Relaxed surfaces of LuZnGaO4 (P2/m)

Miller indices refer to the conventional cell with roughly a = 5.9 Å, b = 3.4 Å, c = 8.6 Å, beta = 103.1°. A slab's termination, or an adsorbate's site, needn't be the most stable one. Unless it was free, the lattice is the bulk crystal's, which may come from another functional.

A (001) slab (4 Ga, 4 Lu, 16 O and 4 Zn atoms), relaxed in r2SCAN:
28
Lattice="3.3724 0 0 0 5.8921 0 0 0 30.2429" pbc="T T F"
O 0 5.797 7.577
O 1.686 3.075 7.664
Zn 0 2.001 7.9
Ga 1.686 4.92 7.963
O 0 1.882 9.873
O 1.686 4.989 9.853
Lu 1.686 2.943 10.794
Lu 0 0.017 11.034
O 0 3.89 11.891
O 1.686 1.047 12.047
Zn 0 3.903 13.851
Ga 1.686 0.987 13.96
O 0 0.041 14.054
O 1.686 2.883 14.256
O 1.686 0.975 15.987
O 0 3.817 16.189
Ga 1.686 2.872 16.283
Zn 0 5.848 16.391
O 1.686 2.812 18.196
O 0 5.861 18.352
Lu 0 3.842 19.209
Lu 1.686 0.915 19.449
O 0 1.976 20.37
O 1.686 4.761 20.39
Zn 0 1.858 22.343
Ga 1.686 4.83 22.28
O 1.686 0.784 22.578
O 0 3.954 22.666
